Relaxed structures from a DFT study of interstitial F at the coincidence interface of tetragonal WSi2(110) with Si-terminated 3C-SiC(111)

They can include metastable forms and reference structures, such as a clean host or a free molecule. Learned potentials proposed many of the starting structures, and made any amorphous part.

A periodic cell (C36FSi84W24), relaxed in r2SCAN with the first 30 atoms held:
145
Lattice="9.0288 0 0 4.4595 7.8506 0 -0.4558 -0.2653 24.1476" pbc="T T T"
Si -0.055 -0.036 20.827
Si 7.448 2.585 20.827
Si 1.467 2.605 20.884
Si 4.468 2.589 20.877
Si 2.936 5.221 20.877
Si 5.922 5.197 20.877
Si 2.953 -0.04 21.004
Si 5.972 -0.029 20.993
Si 8.93 5.203 21.004
C 8.975 1.719 21.373
C 4.418 4.322 21.438
C 2.96 1.753 21.627
C 5.986 1.76 21.574
C 7.391 4.273 21.568
C 10.493 4.323 21.627
C 5.844 6.931 21.568
C 8.92 6.942 21.581
C 11.993 6.951 21.574
Si 8.912 1.683 23.246
Si 4.374 4.296 23.319
Si 4.36 1.635 23.593
W 6.633 2.965 23.634
Si 11.082 5.598 23.593
W 4.332 6.918 23.634
Si 2.108 0.339 23.692
Si 6.671 0.378 23.738
W 2.113 2.98 23.669
Si 8.842 4.28 23.692
Si 6.616 5.601 23.697
W 8.863 6.909 23.809
Si 1.455 2.575 1.679
Si 5.96 2.586 1.712
Si 8.2 3.848 1.734
Si 3.681 3.87 1.679
Si 3.691 6.484 1.711
Si 5.895 7.807 1.735
W 3.712 1.258 1.792
W 8.229 1.259 1.8
W 5.936 5.182 1.774
W 10.454 5.187 1.792
Si 8.187 6.491 1.797
Si 10.443 7.804 1.798
Si 2.596 0.589 4.002
Si 7.117 0.593 3.998
Si 4.83 1.89 4.006
Si 9.347 1.891 4.008
W 2.571 3.201 4.016
W 7.083 3.205 4.022
Si 4.823 4.514 3.99
Si 9.344 4.515 4.003
Si 7.052 5.81 4.002
Si 11.575 5.814 4.008
W 4.799 7.124 4.025
W 9.315 7.129 4.047
Si 3.687 3.832 6.247
W 3.714 1.221 6.288
W 8.222 1.219 6.261
Si 1.46 2.533 6.255
Si 5.97 2.529 6.261
Si 8.206 3.838 6.263
W 5.947 5.145 6.268
W 10.464 5.143 6.285
Si 3.681 6.46 6.279
Si 8.21 6.461 6.285
Si 5.916 7.755 6.266
Si 10.437 7.755 6.292
Si 2.613 0.528 8.544
Si 9.299 1.85 8.468
W 2.563 3.163 8.527
W 7.091 3.163 8.502
Si 4.816 4.476 8.49
Si 7.083 5.791 8.516
W 4.796 7.094 8.518
Si 7.113 0.549 8.606
Si 4.848 1.847 8.556
Si 9.354 4.479 8.56
Si 11.573 5.772 8.59
W 9.337 7.089 8.572
Si 1.501 2.157 10.537
W 5.95 5.132 10.623
Si 3.769 3.811 10.732
Si 8.145 3.835 10.723
W 3.74 1.187 10.818
W 8.249 1.196 10.765
Si 5.986 2.536 10.799
Si 3.716 6.403 10.822
Si 8.188 6.419 10.827
Si 5.933 7.644 10.839
W 10.489 5.091 10.893
Si 10.472 7.691 11.015
F 10.475 3.069 12.085
Si 4.403 2.558 13.243
Si 5.948 5.244 13.15
Si -0.068 0.088 13.252
Si 3.03 0.103 13.275
Si 7.5 2.58 13.251
Si 2.865 5.281 13.305
Si 9.029 5.303 13.331
Si 5.986 0.016 13.354
Si 1.452 2.683 13.774
C 4.419 4.36 13.832
C 5.942 7.021 13.841
C 5.963 1.769 13.932
C 7.484 4.372 13.854
C 8.942 7.024 14.005
C 11.962 7.013 13.973
C 2.954 1.774 14.098
C 8.976 1.773 14.064
C 10.466 4.434 14.153
Si 5.962 1.756 15.834
Si 4.435 4.363 15.767
Si 7.468 4.371 15.796
Si 5.939 6.997 15.784
Si 8.964 1.75 15.939
Si 8.94 6.996 15.877
Si 11.952 6.989 15.853
Si 2.973 1.752 15.953
Si 10.466 4.412 15.989
C 5.948 3.505 16.425
C 4.439 6.101 16.427
C 1.458 0.864 16.517
C 4.481 0.873 16.535
C 7.454 0.873 16.497
C 2.963 3.511 16.523
C 8.952 3.507 16.529
C 7.435 6.111 16.471
C 10.446 6.151 16.558
Si 5.947 3.485 18.33
Si 4.431 6.092 18.33
Si 4.468 0.85 18.425
Si 1.457 0.856 18.393
Si 7.457 0.857 18.375
Si 2.957 3.491 18.388
Si 8.955 3.489 18.401
Si 7.437 6.099 18.391
Si 10.433 6.118 18.437
C -0.056 -0.024 18.958
C 1.456 2.615 19.002
C 4.456 2.597 19.002
C 7.443 2.605 18.962
C 2.921 5.235 19.003
C 5.933 5.22 18.986
C 2.949 -0.012 19.07
C 5.978 -0.002 19.087
C 8.937 5.213 19.075

A periodic cell (C36FSi84W24), relaxed in r2SCAN with the first 30 atoms held:
145
Lattice="9.0288 0 0 4.4595 7.8506 0 -0.4558 -0.2653 24.1476" pbc="T T T"
Si -0.055 -0.036 20.827
Si 7.448 2.585 20.827
Si 1.467 2.605 20.884
Si 4.468 2.589 20.877
Si 2.936 5.221 20.877
Si 5.922 5.197 20.877
Si 2.953 -0.04 21.004
Si 5.972 -0.029 20.993
Si 8.93 5.203 21.004
C 8.975 1.719 21.373
C 4.418 4.322 21.438
C 2.96 1.753 21.627
C 5.986 1.76 21.574
C 7.391 4.273 21.568
C 10.493 4.323 21.627
C 5.844 6.931 21.568
C 8.92 6.942 21.581
C 11.993 6.951 21.574
Si 8.912 1.683 23.246
Si 4.374 4.296 23.319
Si 4.36 1.635 23.593
W 6.633 2.965 23.634
Si 11.082 5.598 23.593
W 4.332 6.918 23.634
Si 2.108 0.339 23.692
Si 6.671 0.378 23.738
W 2.113 2.98 23.669
Si 8.842 4.28 23.692
Si 6.616 5.601 23.697
W 8.863 6.909 23.809
Si 1.427 -0.012 1.73
Si 5.951 2.617 1.709
Si 10.475 2.604 1.679
Si 3.673 3.9 1.677
Si 8.191 3.88 1.731
Si 3.682 6.515 1.709
Si 5.977 -0.014 1.796
W 3.704 1.287 1.785
W 8.221 1.292 1.792
W 5.927 5.211 1.768
W 10.446 5.217 1.786
Si 8.175 6.521 1.796
Si 2.578 0.649 3.997
Si 7.102 0.654 4.001
Si 4.817 1.951 3.995
Si 9.333 1.952 4.006
W 2.554 3.26 4.006
W 7.067 3.261 4.012
Si 4.803 4.569 3.99
Si 9.322 4.571 3.995
Si 7.035 5.869 3.996
Si 11.56 5.873 3.999
W 4.783 7.183 4.009
W 9.299 7.186 4.033
W 5.915 5.237 6.245
Si 1.436 -0.003 6.252
Si 5.956 0 6.279
W 3.694 1.308 6.252
W 8.209 1.306 6.255
Si 1.427 2.62 6.264
Si 5.943 2.618 6.261
Si 3.658 3.913 6.265
Si 8.182 3.92 6.26
W 10.435 5.228 6.253
Si 3.657 6.545 6.255
Si 8.181 6.546 6.274
Si 2.593 0.699 8.485
W 2.534 3.271 8.505
W 7.046 3.295 8.459
Si 4.769 4.572 8.492
Si 7.059 5.897 8.504
Si 11.521 5.886 8.512
W 4.77 7.216 8.477
W 9.304 7.207 8.511
Si 7.073 0.682 8.567
Si 4.809 1.959 8.569
Si 9.317 1.981 8.568
Si 9.313 4.584 8.553
Si 1.641 -0.102 10.581
W 5.909 5.239 10.613
Si 3.619 6.413 10.627
W 8.137 1.419 10.688
Si 8.161 3.949 10.748
W 3.698 1.289 10.792
Si 5.943 2.658 10.783
Si 3.644 3.877 10.793
W 10.426 5.234 10.791
Si 8.209 6.508 10.824
Si 6.002 0 11.034
Si 1.396 2.641 11.085
F 0.211 0.259 12.103
Si 5.958 5.193 13.163
Si 3.051 0.028 13.316
Si 4.405 2.501 13.252
Si 7.495 2.521 13.28
Si 2.847 5.179 13.254
Si 9.064 5.21 13.28
Si 6.001 -0.025 13.366
Si 1.442 2.578 13.458
Si 0.018 -0.044 13.724
C 4.425 4.306 13.829
C 7.498 4.315 13.854
C 5.959 1.718 13.961
C 6.019 6.917 13.995
C 8.972 6.94 13.995
C 11.962 6.918 13.989
C 2.947 1.713 14.076
C 8.966 1.714 14.123
C 10.471 4.31 14.085
Si 5.96 1.712 15.846
Si 4.439 4.317 15.764
Si 7.48 4.324 15.799
Si 2.965 1.709 15.922
Si 10.473 4.325 15.925
Si 5.99 6.924 15.886
Si 8.954 6.941 15.874
Si 11.94 6.924 15.895
Si 8.973 1.727 15.966
C 5.955 3.467 16.431
C 1.466 0.823 16.539
C 4.476 0.826 16.53
C 7.455 0.825 16.51
C 2.969 3.462 16.513
C 8.961 3.47 16.541
C 7.474 6.049 16.521
C 4.446 6.053 16.456
C 10.446 6.072 16.548
Si 5.951 3.461 18.331
Si 4.434 6.063 18.347
Si 1.464 0.834 18.404
Si 4.468 0.821 18.419
Si 7.457 0.83 18.381
Si 2.96 3.463 18.377
Si 8.962 3.465 18.405
Si 7.455 6.067 18.417
Si 10.435 6.079 18.431
C -0.053 -0.047 18.967
C 1.462 2.594 19.009
C 4.46 2.573 19.002
C 7.447 2.583 18.965
C 2.924 5.207 19.008
C 5.94 5.196 18.995
C 2.954 -0.036 19.081
C 5.978 -0.032 19.085
C 8.947 5.184 19.093

A periodic cell (C36FSi84W24), relaxed in r2SCAN with the first 30 atoms held:
145
Lattice="9.0288 0 0 4.4595 7.8506 0 -0.4558 -0.2653 24.1476" pbc="T T T"
Si -0.055 -0.036 20.827
Si 7.448 2.585 20.827
Si 1.467 2.605 20.884
Si 4.468 2.589 20.877
Si 2.936 5.221 20.877
Si 5.922 5.197 20.877
Si 2.953 -0.04 21.004
Si 5.972 -0.029 20.993
Si 8.93 5.203 21.004
C 8.975 1.719 21.373
C 4.418 4.322 21.438
C 2.96 1.753 21.627
C 5.986 1.76 21.574
C 7.391 4.273 21.568
C 10.493 4.323 21.627
C 5.844 6.931 21.568
C 8.92 6.942 21.581
C 11.993 6.951 21.574
Si 8.912 1.683 23.246
Si 4.374 4.296 23.319
Si 4.36 1.635 23.593
W 6.633 2.965 23.634
Si 11.082 5.598 23.593
W 4.332 6.918 23.634
Si 2.108 0.339 23.692
Si 6.671 0.378 23.738
W 2.113 2.98 23.669
Si 8.842 4.28 23.692
Si 6.616 5.601 23.697
W 8.863 6.909 23.809
Si 1.424 -0.015 1.733
Si 5.947 2.612 1.712
Si 10.471 2.6 1.681
Si 3.669 3.895 1.679
Si 8.187 3.875 1.734
Si 3.678 6.511 1.712
Si 5.973 -0.018 1.798
W 3.701 1.283 1.788
W 8.217 1.288 1.796
W 5.922 5.207 1.768
W 10.442 5.213 1.789
Si 8.173 6.517 1.797
Si 2.572 0.641 4.001
Si 7.096 0.645 4.007
Si 4.807 1.94 4.006
Si 9.325 1.942 4.014
W 2.545 3.251 4.011
W 7.058 3.252 4.013
Si 4.795 4.56 3.991
Si 9.316 4.562 4.001
Si 7.03 5.861 3.996
Si 11.553 5.865 4.003
W 4.777 7.175 4.013
W 9.292 7.178 4.04
W 5.91 5.219 6.238
Si 1.433 -0.012 6.261
Si 5.945 -0.017 6.29
W 3.678 1.301 6.268
W 8.197 1.293 6.262
Si 1.419 2.603 6.273
Si 5.934 2.6 6.266
Si 3.644 3.899 6.263
Si 8.171 3.903 6.266
W 10.425 5.212 6.261
Si 3.643 6.533 6.264
Si 8.169 6.533 6.276
Si 4.779 4.587 8.442
W 7.043 3.249 8.48
W 2.527 3.252 8.531
Si 9.284 4.556 8.535
Si 7.034 5.884 8.506
Si 11.519 5.868 8.549
W 4.767 7.199 8.471
W 9.279 7.192 8.505
Si 2.557 0.649 8.567
Si 7.069 0.646 8.592
Si 4.802 1.923 8.563
Si 9.307 1.955 8.591
Si 3.904 3.712 10.592
W 5.876 5.221 10.61
W 10.247 5.257 10.7
Si 3.668 6.607 10.652
Si 1.435 -0.027 10.79
W 3.684 1.269 10.812
W 8.186 1.291 10.77
Si 6.008 2.582 10.839
Si 8.132 3.939 10.763
Si 8.122 6.506 10.786
Si 5.941 -0.048 11.049
Si 1.353 2.581 11.054
F 2.781 4.724 12.066
Si -0.047 0.041 13.248
Si 5.975 5.21 13.164
Si 3.046 0.057 13.27
Si 4.442 2.502 13.301
Si 7.516 2.53 13.271
Si 9.053 5.241 13.279
Si 5.995 -0.035 13.366
Si 1.467 2.607 13.441
Si 2.978 5.158 13.679
C 5.958 6.982 13.847
C 7.507 4.326 13.858
C 5.992 1.709 13.975
C 8.999 1.722 14.048
C 4.519 4.282 13.967
C 11.987 6.94 13.964
C 8.953 6.963 13.993
C 2.959 1.732 14.077
C 10.468 4.34 14.121
Si 7.486 4.331 15.798
Si 5.954 6.965 15.789
Si 2.973 1.72 15.922
Si 5.979 1.712 15.857
Si 8.993 1.716 15.907
Si 4.496 4.303 15.856
Si 8.949 6.956 15.864
Si 11.966 6.955 15.881
Si 10.461 4.335 15.961
C 1.471 0.831 16.517
C 4.484 0.836 16.532
C 7.479 0.836 16.501
C 2.975 3.471 16.528
C 5.992 3.454 16.478
C 8.96 3.461 16.532
C 4.458 6.066 16.451
C 7.447 6.074 16.473
C 10.454 6.095 16.539
Si 4.441 6.073 18.345
Si 1.467 0.837 18.389
Si 4.472 0.827 18.418
Si 7.469 0.834 18.377
Si 2.962 3.466 18.388
Si 5.966 3.457 18.355
Si 8.963 3.463 18.399
Si 7.446 6.077 18.39
Si 10.439 6.09 18.425
C -0.046 -0.042 18.966
C 1.463 2.594 19.007
C 4.464 2.575 19.008
C 7.458 2.579 18.975
C 2.927 5.214 19.006
C 5.943 5.2 18.995
C 2.955 -0.032 19.073
C 5.985 -0.025 19.082
C 8.944 5.19 19.075

A periodic cell (C36FSi84W24), relaxed in r2SCAN with the first 30 atoms held:
145
Lattice="9.0288 0 0 4.4595 7.8506 0 -0.4558 -0.2653 24.1476" pbc="T T T"
Si -0.055 -0.036 20.827
Si 7.448 2.585 20.827
Si 1.467 2.605 20.884
Si 4.468 2.589 20.877
Si 2.936 5.221 20.877
Si 5.922 5.197 20.877
Si 2.953 -0.04 21.004
Si 5.972 -0.029 20.993
Si 8.93 5.203 21.004
C 8.975 1.719 21.373
C 4.418 4.322 21.438
C 2.96 1.753 21.627
C 5.986 1.76 21.574
C 7.391 4.273 21.568
C 10.493 4.323 21.627
C 5.844 6.931 21.568
C 8.92 6.942 21.581
C 11.993 6.951 21.574
Si 8.912 1.683 23.246
Si 4.374 4.296 23.319
Si 4.36 1.635 23.593
W 6.633 2.965 23.634
Si 11.082 5.598 23.593
W 4.332 6.918 23.634
Si 2.108 0.339 23.692
Si 6.671 0.378 23.738
W 2.113 2.98 23.669
Si 8.842 4.28 23.692
Si 6.616 5.601 23.697
W 8.863 6.909 23.809
Si 1.452 2.582 1.685
Si 5.958 2.594 1.716
Si 3.679 3.877 1.684
Si 8.197 3.857 1.738
Si 3.688 6.492 1.716
Si 5.892 7.815 1.737
W 3.71 1.266 1.793
W 8.226 1.268 1.801
W 5.932 5.189 1.775
W 10.451 5.195 1.794
Si 8.182 6.498 1.803
Si 10.442 7.813 1.803
Si 2.586 0.602 4.005
Si 7.115 0.608 4.016
Si 4.826 1.906 4.012
Si 9.343 1.905 4.019
W 2.565 3.216 4.017
W 7.079 3.217 4.023
Si 4.816 4.526 4.002
Si 9.335 4.527 4.011
Si 7.046 5.824 4.012
Si 11.572 5.829 4.013
W 4.793 7.139 4.025
W 9.31 7.141 4.046
W 3.703 1.237 6.26
W 8.222 1.244 6.28
Si 1.443 2.549 6.271
Si 5.965 2.551 6.276
Si 3.676 3.855 6.278
Si 8.204 3.854 6.281
W 5.941 5.16 6.266
W 10.455 5.166 6.271
Si 3.678 6.476 6.284
Si 8.196 6.481 6.295
Si 5.912 7.777 6.285
Si 10.432 7.78 6.297
Si 4.779 1.878 8.494
W 2.555 3.188 8.486
W 7.079 3.187 8.524
Si 4.802 4.481 8.532
Si 7.078 5.816 8.541
W 4.799 7.105 8.509
W 9.319 7.122 8.521
Si 2.582 0.583 8.572
Si 7.129 0.551 8.591
Si 9.359 1.879 8.604
Si 9.347 4.509 8.551
Si 11.566 5.809 8.584
Si 5.997 2.156 10.576
Si 3.561 3.825 10.741
Si 8.317 3.829 10.74
W 5.95 5.181 10.658
Si 1.48 -0.118 10.785
W 3.697 1.207 10.773
W 8.269 1.201 10.781
W 10.458 5.164 10.794
Si 3.714 6.431 10.837
Si 8.179 6.439 10.827
Si 10.441 7.687 11.111
Si 1.451 2.514 11.162
F 5.94 3.374 11.814
Si 5.959 5.338 13.236
Si -0.076 0.085 13.282
Si 3.054 0.105 13.286
Si 4.401 2.55 13.314
Si 7.54 2.558 13.311
Si 2.853 5.237 13.277
Si 9.056 5.259 13.289
Si 5.995 -0.002 13.405
Si 1.454 2.618 13.488
C 4.434 4.371 13.835
C 7.487 4.377 13.85
C 5.951 7.066 13.888
C 5.973 1.758 13.955
C 8.948 6.985 13.999
C 11.968 6.972 13.976
C 2.956 1.764 14.109
C 8.987 1.751 14.102
C 10.471 4.36 14.085
Si 5.966 1.741 15.847
Si 4.44 4.363 15.773
Si 7.472 4.367 15.798
Si 5.944 7.007 15.817
Si 2.967 1.747 15.943
Si 8.978 1.742 15.939
Si 10.47 4.367 15.927
Si 8.944 6.975 15.872
Si 11.954 6.968 15.856
C 5.952 3.498 16.431
C 4.446 6.096 16.442
C 1.464 0.865 16.543
C 4.479 0.857 16.536
C 7.46 0.856 16.504
C 2.968 3.503 16.517
C 8.955 3.499 16.525
C 7.437 6.103 16.483
C 10.448 6.114 16.537
Si 5.95 3.48 18.33
Si 4.434 6.088 18.336
Si 4.469 0.84 18.421
Si 7.458 0.848 18.374
Si 1.461 0.855 18.403
Si 2.958 3.487 18.379
Si 8.958 3.485 18.393
Si 7.44 6.094 18.395
Si 10.434 6.103 18.421
C -0.054 -0.028 18.968
C 1.459 2.614 19.008
C 4.458 2.591 19.004
C 7.446 2.599 18.964
C 2.923 5.229 19.006
C 5.936 5.214 18.993
C 2.951 -0.017 19.081
C 5.979 -0.014 19.087
C 8.939 5.206 19.079

A periodic cell (C36FSi84W24), relaxed in r2SCAN with the first 30 atoms held:
145
Lattice="9.0288 0 0 4.4595 7.8506 0 -0.4558 -0.2653 24.1476" pbc="T T T"
Si -0.055 -0.036 20.827
Si 7.448 2.585 20.827
Si 1.467 2.605 20.884
Si 4.468 2.589 20.877
Si 2.936 5.221 20.877
Si 5.922 5.197 20.877
Si 2.953 -0.04 21.004
Si 5.972 -0.029 20.993
Si 8.93 5.203 21.004
C 8.975 1.719 21.373
C 4.418 4.322 21.438
C 2.96 1.753 21.627
C 5.986 1.76 21.574
C 7.391 4.273 21.568
C 10.493 4.323 21.627
C 5.844 6.931 21.568
C 8.92 6.942 21.581
C 11.993 6.951 21.574
Si 8.912 1.683 23.246
Si 4.374 4.296 23.319
Si 4.36 1.635 23.593
W 6.633 2.965 23.634
Si 11.082 5.598 23.593
W 4.332 6.918 23.634
Si 2.108 0.339 23.692
Si 6.671 0.378 23.738
W 2.113 2.98 23.669
Si 8.842 4.28 23.692
Si 6.616 5.601 23.697
W 8.863 6.909 23.809
Si 1.463 2.59 1.681
Si 5.968 2.602 1.711
Si 3.69 3.885 1.675
Si 8.209 3.864 1.731
Si 3.7 6.5 1.71
Si 5.905 7.825 1.731
W 3.722 1.274 1.786
W 8.24 1.278 1.791
W 5.945 5.197 1.767
W 10.463 5.204 1.786
Si 8.194 6.506 1.796
Si 10.454 7.822 1.794
Si 2.612 0.622 3.999
Si 7.138 0.625 4.003
Si 4.848 1.922 3.998
Si 9.367 1.922 4.008
W 2.587 3.232 4.008
W 7.1 3.233 4.008
Si 4.835 4.541 3.985
Si 9.358 4.542 3.995
Si 7.072 5.842 3.993
Si 11.596 5.846 3.998
W 4.819 7.157 4.008
W 9.335 7.16 4.032
W 5.969 5.187 6.232
Si 1.489 -0.042 6.26
Si 6.009 -0.043 6.279
W 3.744 1.259 6.26
W 8.258 1.267 6.257
Si 1.481 2.576 6.269
Si 5.99 2.569 6.256
Si 3.71 3.873 6.26
Si 8.239 3.874 6.258
W 10.489 5.194 6.253
Si 3.712 6.505 6.259
Si 8.234 6.506 6.265
Si 7.102 5.818 8.441
Si 2.622 0.633 8.55
W 2.612 3.216 8.485
W 7.112 3.205 8.465
Si 4.851 4.52 8.49
Si 9.399 4.538 8.531
Si 11.634 5.857 8.521
W 4.839 7.159 8.475
W 9.356 7.154 8.522
Si 7.151 0.605 8.596
Si 4.868 1.903 8.563
Si 9.39 1.913 8.585
Si 8.239 3.785 10.612
W 6.01 5.186 10.604
Si 7.968 6.686 10.587
Si 3.745 3.867 10.746
W 10.678 5.136 10.673
Si 1.419 0.01 10.794
W 3.748 1.277 10.809
W 8.249 1.253 10.778
Si 5.997 2.6 10.815
Si 3.777 6.445 10.786
Si 6.054 -0.057 10.997
Si 1.499 2.611 11.146
F 9.135 5.48 12.098
Si 2.841 5.204 13.247
Si 5.916 5.216 13.154
Si -0.105 0.039 13.269
Si 2.995 0.076 13.309
Si 4.371 2.509 13.254
Si 7.471 2.528 13.287
Si 5.958 -0.037 13.366
Si 1.407 2.599 13.467
Si 8.913 5.24 13.719
C 4.393 4.316 13.832
C 5.912 6.984 13.854
C 5.927 1.717 13.952
C 7.397 4.308 13.953
C 11.931 6.94 13.959
C 2.913 1.746 14.098
C 8.942 1.72 14.07
C 10.431 4.351 14.093
C 8.9 7.008 14.087
Si 5.934 1.718 15.85
Si 4.409 4.331 15.764
Si 11.926 6.949 15.844
Si 5.913 6.969 15.796
Si 2.933 1.73 15.933
Si 8.947 1.717 15.92
Si 7.407 4.32 15.87
Si 8.911 6.993 15.944
Si 10.454 4.346 15.951
C 4.416 6.069 16.431
C 1.434 0.836 16.522
C 7.432 0.836 16.498
C 2.941 3.48 16.522
C 5.901 3.462 16.464
C 8.931 3.471 16.531
C 7.406 6.081 16.502
C 10.423 6.1 16.548
C 4.446 0.863 16.566
Si 5.924 3.462 18.35
Si 4.416 6.074 18.331
Si 1.443 0.84 18.392
Si 4.45 0.837 18.439
Si 7.443 0.836 18.371
Si 2.941 3.474 18.385
Si 8.944 3.467 18.4
Si 7.42 6.082 18.409
Si 10.421 6.092 18.431
C -0.069 -0.041 18.962
C 1.445 2.598 19.006
C 4.437 2.582 19.018
C 7.43 2.586 18.965
C 2.909 5.217 19.007
C 5.917 5.202 18.995
C 2.933 -0.027 19.082
C 5.965 -0.022 19.088
C 8.925 5.193 19.079

A periodic cell (C36FSi84W24), relaxed in r2SCAN with the first 30 atoms held:
145
Lattice="9.0288 0 0 4.4595 7.8506 0 -0.4558 -0.2653 24.1476" pbc="T T T"
Si -0.055 -0.036 20.827
Si 7.448 2.585 20.827
Si 1.467 2.605 20.884
Si 4.468 2.589 20.877
Si 2.936 5.221 20.877
Si 5.922 5.197 20.877
Si 2.953 -0.04 21.004
Si 5.972 -0.029 20.993
Si 8.93 5.203 21.004
C 8.975 1.719 21.373
C 4.418 4.322 21.438
C 2.96 1.753 21.627
C 5.986 1.76 21.574
C 7.391 4.273 21.568
C 10.493 4.323 21.627
C 5.844 6.931 21.568
C 8.92 6.942 21.581
C 11.993 6.951 21.574
Si 8.912 1.683 23.246
Si 4.374 4.296 23.319
Si 4.36 1.635 23.593
W 6.633 2.965 23.634
Si 11.082 5.598 23.593
W 4.332 6.918 23.634
Si 2.108 0.339 23.692
Si 6.671 0.378 23.738
W 2.113 2.98 23.669
Si 8.842 4.28 23.692
Si 6.616 5.601 23.697
W 8.863 6.909 23.809
Si 1.433 -0.008 1.73
Si 5.957 2.621 1.71
Si 10.481 2.607 1.681
Si 3.678 3.903 1.675
Si 8.197 3.883 1.732
Si 3.687 6.519 1.71
Si 5.983 -0.01 1.795
W 3.711 1.291 1.786
W 8.228 1.297 1.791
W 5.933 5.216 1.766
W 10.452 5.221 1.786
Si 8.182 6.525 1.796
Si 2.589 0.656 3.995
Si 7.115 0.661 4.003
Si 4.828 1.958 3.998
Si 9.344 1.958 4.009
W 2.565 3.267 4.008
W 7.08 3.269 4.008
Si 4.813 4.575 3.985
Si 9.336 4.577 3.999
Si 7.049 5.877 3.993
Si 11.571 5.879 3.998
W 4.795 7.19 4.008
W 9.313 7.194 4.032
W 5.935 5.24 6.232
Si 1.455 0.012 6.258
Si 5.976 0.008 6.279
W 3.714 1.316 6.253
W 8.226 1.316 6.257
Si 1.448 2.627 6.269
Si 5.966 2.628 6.259
Si 3.676 3.925 6.261
Si 8.204 3.927 6.26
W 10.45 5.246 6.26
Si 3.668 6.553 6.256
Si 8.201 6.558 6.265
Si 7.043 5.913 8.441
Si 2.605 0.692 8.531
Si 4.855 1.985 8.521
W 2.563 3.295 8.485
W 7.091 3.284 8.475
Si 4.802 4.598 8.49
Si 9.35 4.579 8.55
W 4.775 7.213 8.465
W 9.318 7.213 8.522
Si 7.103 0.681 8.596
Si 9.347 1.981 8.585
Si 11.564 5.905 8.563
Si 1.378 0.055 10.611
W 5.954 5.277 10.603
Si 8.225 6.238 10.587
W 3.757 1.509 10.674
Si 3.688 3.958 10.746
W 8.21 1.316 10.778
Si 5.946 2.713 10.786
Si 8.214 3.841 10.794
W 10.467 5.24 10.809
Si 3.698 6.543 10.815
Si 5.986 0.054 10.997
Si 1.486 2.626 11.146
F 3.294 -0.001 12.098
Si 4.405 2.513 13.248
Si 5.935 5.181 13.154
Si -0.094 0.011 13.287
Si 7.488 2.503 13.269
Si 2.818 5.175 13.253
Si 9.052 5.181 13.309
Si 5.957 -0.038 13.366
Si 1.432 2.553 13.467
Si 2.976 -0.075 13.72
C 4.4 4.303 13.832
C 7.47 4.304 13.854
C 5.945 1.709 13.958
C 5.877 6.918 13.953
C 11.926 6.92 13.952
C 2.953 1.684 14.093
C 8.958 1.689 14.07
C 10.463 4.284 14.098
C 8.967 6.892 14.088
Si 5.951 1.701 15.844
Si 4.421 4.309 15.764
Si 7.458 4.314 15.796
Si 11.931 6.925 15.85
Si 8.959 1.695 15.92
Si 10.459 4.311 15.933
Si 5.893 6.921 15.87
Si 8.96 6.909 15.944
Si 2.96 1.707 15.951
C 5.935 3.456 16.431
C 1.448 0.815 16.531
C 4.471 0.813 16.548
C 7.445 0.814 16.498
C 8.942 3.449 16.522
C 2.957 3.453 16.522
C 4.403 6.035 16.464
C 7.423 6.051 16.502
C 10.453 6.054 16.566
Si 5.94 3.454 18.331
Si 1.451 0.829 18.4
Si 4.463 0.816 18.431
Si 7.45 0.823 18.372
Si 2.951 3.456 18.385
Si 8.949 3.454 18.392
Si 4.414 6.056 18.35
Si 7.431 6.063 18.409
Si 10.433 6.07 18.439
C -0.063 -0.052 18.965
C 1.45 2.588 19.006
C 4.452 2.568 19.007
C 7.437 2.575 18.962
C 2.915 5.197 19.018
C 5.924 5.19 18.995
C 2.942 -0.041 19.08
C 5.974 -0.039 19.088
C 8.932 5.179 19.082
